Relaxed structures: Fm-3m K2O(111) on Fm-3m MgSe(100)

5 cells of K2O(111) on 6 of MgSe(100), with [1-21] along [011]; the film is strained by +3.3% and −0.6% in the plane and −1.2% along its normal. The learned potential PET-MAD placed the film on the substrate, for up to three pairs of terminations. DFT then relaxed up to 6 Å on each side of the interface, with the rest of the substrate held and the rest of the film rigid, and the same atoms of each slab alone.

The interface (50 K, 42 Mg, 25 O and 42 Se atoms), relaxed in r2SCAN+rVV10:
159
Lattice="-7.7089 0 0 -3.8544 -11.5633 0 0 0 50.4" pbc="T T F"
Se -9.63 -9.643 7.148
Se -5.775 -9.643 7.148
Se -9.63 -5.789 7.148
Se -5.775 -5.789 7.148
Se -5.775 -1.935 7.148
Se -1.921 -1.935 7.148
Mg -7.704 -7.713 7.361
Mg -3.849 -7.713 7.361
Mg -7.704 -3.858 7.361
Mg -3.849 -3.858 7.361
Mg -7.704 -0.004 7.361
Mg -3.849 -0.004 7.361
Mg -9.635 -9.635 9.885
Mg -5.781 -9.635 9.885
Mg -5.781 -5.781 9.885
Mg -1.926 -5.781 9.885
Mg -5.781 -1.926 9.885
Mg -1.926 -1.926 9.885
Se -7.71 -7.712 9.991
Se -3.856 -7.712 9.991
Se -7.71 -3.857 9.991
Se -3.856 -3.857 9.991
Se -3.856 -0.003 9.991
Se -0.002 -0.003 9.991
Se -9.636 -9.636 12.679
Se -5.782 -9.636 12.679
Mg -7.709 -7.709 12.679
Mg -3.854 -7.709 12.679
Se -5.782 -5.782 12.679
Se -1.927 -5.782 12.679
Mg -7.709 -3.854 12.679
Mg -3.854 -3.854 12.679
Se -5.782 -1.927 12.679
Se -1.927 -1.927 12.679
Mg -3.854 0 12.679
Mg 0 0 12.679
Mg -9.636 -9.636 15.404
Mg -5.782 -9.636 15.404
Se -7.709 -7.709 15.404
Se -3.854 -7.709 15.404
Mg -5.782 -5.782 15.404
Mg -1.927 -5.782 15.404
Se -7.709 -3.854 15.404
Se -3.854 -3.854 15.404
Mg -5.782 -1.927 15.404
Mg -1.927 -1.927 15.404
Se -3.854 0 15.404
Se 0 0 15.404
Se -9.636 -9.636 18.13
Se -5.782 -9.636 18.13
Mg -7.709 -7.709 18.13
Mg -3.854 -7.709 18.13
Se -5.782 -5.782 18.13
Se -1.927 -5.782 18.13
Mg -7.709 -3.854 18.13
Mg -3.854 -3.854 18.13
Se -5.782 -1.927 18.13
Se -1.927 -1.927 18.13
Mg -3.854 0 18.13
Mg 0 0 18.13
Se -3.852 -7.701 20.841
Se -3.855 -3.851 20.831
Se -3.854 0 20.834
Se -11.555 -11.559 20.857
Mg -9.635 -9.633 20.927
Mg -5.774 -9.633 20.919
Se -7.703 -7.71 20.851
Mg -9.621 -5.779 20.911
Mg -5.787 -5.778 20.939
Se -7.699 -3.851 20.861
Mg -5.789 -1.925 20.944
Mg -1.91 -1.925 20.907
Mg -3.834 -3.845 23.429
Mg -3.836 -0.018 23.442
Mg -11.553 -11.542 23.518
Mg -7.696 -7.731 23.497
Mg -3.839 -7.68 23.464
Mg -7.702 -3.857 23.536
Se -1.921 -1.925 23.646
Se -9.63 -9.631 23.691
Se -5.777 -9.636 23.672
Se -9.631 -5.776 23.653
Se -5.772 -5.78 23.719
Se -5.77 -1.924 23.732
K -5.317 -4.036 26.848
K -9.166 -10.931 26.868
K -5.301 -8.69 26.889
K -9.154 -6.311 26.907
K -1.444 -1.72 26.917
O -3.961 -10.975 27.817
O -7.814 -8.634 27.845
O -7.815 -4.019 27.794
O -3.957 -6.349 27.872
O -3.956 -1.705 27.887
K -6.557 -10.969 28.703
K -10.393 -8.638 28.703
K -6.526 -6.346 28.683
K -2.709 -4.022 28.702
K -6.519 -1.708 28.677
K -3.924 -10.968 30.519
K -7.776 -8.641 30.534
K -3.925 -6.337 30.543
K -7.778 -4.02 30.508
K -3.925 -1.71 30.549
O -6.486 -10.954 31.425
O -10.344 -8.654 31.424
O -6.493 -6.329 31.419
O -2.629 -4.025 31.424
O -6.497 -1.712 31.418
K -9.053 -10.96 32.314
K -5.198 -8.647 32.314
K -9.053 -6.335 32.314
K -5.198 -4.022 32.314
K -1.344 -1.709 32.314
K -6.476 -10.96 34.127
K -10.33 -8.648 34.127
K -6.476 -6.335 34.127
K -2.621 -4.022 34.127
K -6.476 -1.71 34.127
O -9.049 -10.961 35.028
O -5.195 -8.649 35.028
O -9.049 -6.336 35.028
O -5.195 -4.023 35.028
O -1.34 -1.71 35.028
K -3.913 -10.96 35.925
K -7.768 -8.647 35.925
K -3.913 -6.335 35.925
K -7.768 -4.022 35.925
K -3.913 -1.709 35.925
K -9.045 -10.96 37.738
K -5.191 -8.648 37.738
K -9.045 -6.335 37.738
K -5.191 -4.022 37.738
K -1.336 -1.71 37.738
O -3.897 -10.963 38.619
O -7.752 -8.65 38.619
O -3.897 -6.338 38.619
O -7.752 -4.025 38.619
O -3.897 -1.712 38.619
K -6.466 -10.961 39.508
K -10.32 -8.649 39.508
K -6.466 -6.336 39.508
K -2.611 -4.023 39.508
K -6.466 -1.71 39.508
K -3.848 -10.959 41.322
K -7.702 -8.647 41.322
K -3.848 -6.334 41.322
K -7.702 -4.021 41.322
K -3.848 -1.709 41.322
O -6.429 -10.961 42.209
O -10.283 -8.649 42.209
O -6.429 -6.336 42.209
O -2.574 -4.023 42.209
O -6.429 -1.711 42.209
K -8.97 -10.962 43.237
K -5.115 -8.649 43.237
K -8.97 -6.337 43.237
K -5.116 -4.024 43.237
K -1.261 -1.711 43.237

The strained slab of Fm-3m K2O(111) alone (50 K and 25 O atoms), relaxed in r2SCAN+rVV10:
75
Lattice="-7.7089 0 0 -3.8544 -11.5633 0 0 0 30.24" pbc="T T F"
K -9.134 -10.957 6.955
K -5.275 -8.651 6.956
K -9.13 -6.332 6.955
K -5.278 -4.021 6.955
K -1.422 -1.708 6.957
O -3.958 -10.959 7.928
O -7.812 -8.647 7.93
O -3.956 -6.333 7.929
O -7.812 -4.022 7.928
O -3.958 -1.708 7.929
K -6.537 -10.959 8.809
K -10.386 -8.643 8.811
K -6.531 -6.336 8.808
K -2.68 -4.021 8.808
K -6.531 -1.708 8.81
K -3.916 -10.956 10.624
K -7.768 -8.644 10.627
K -3.914 -6.329 10.627
K -7.77 -4.019 10.624
K -3.914 -1.706 10.627
O -6.481 -10.955 11.516
O -10.335 -8.642 11.517
O -6.48 -6.33 11.516
O -2.626 -4.017 11.516
O -6.48 -1.705 11.516
K -9.042 -10.954 12.41
K -5.188 -8.641 12.41
K -9.042 -6.329 12.41
K -5.188 -4.016 12.41
K -1.333 -1.703 12.41
K -6.465 -10.954 14.223
K -10.319 -8.641 14.223
K -6.465 -6.329 14.223
K -2.611 -4.016 14.223
K -6.465 -1.703 14.223
O -9.039 -10.955 15.124
O -5.184 -8.642 15.124
O -9.039 -6.33 15.124
O -5.184 -4.017 15.124
O -1.33 -1.704 15.124
K -3.903 -10.954 16.021
K -7.757 -8.641 16.021
K -3.903 -6.329 16.021
K -7.757 -4.016 16.021
K -3.903 -1.703 16.021
K -9.035 -10.954 17.834
K -5.18 -8.641 17.834
K -9.035 -6.329 17.834
K -5.18 -4.016 17.834
K -1.326 -1.703 17.834
O -3.886 -10.957 18.715
O -7.741 -8.644 18.715
O -3.887 -6.331 18.715
O -7.741 -4.019 18.715
O -3.886 -1.706 18.715
K -6.455 -10.955 19.604
K -10.31 -8.642 19.604
K -6.455 -6.33 19.604
K -2.601 -4.017 19.604
K -6.455 -1.704 19.604
K -3.837 -10.953 21.419
K -7.692 -8.64 21.419
K -3.837 -6.328 21.419
K -7.692 -4.015 21.419
K -3.837 -1.702 21.419
O -6.418 -10.955 22.305
O -10.273 -8.642 22.305
O -6.418 -6.33 22.305
O -2.564 -4.017 22.305
O -6.418 -1.704 22.305
K -8.959 -10.956 23.333
K -5.105 -8.643 23.333
K -8.959 -6.33 23.333
K -5.105 -4.018 23.333
K -1.251 -1.705 23.333
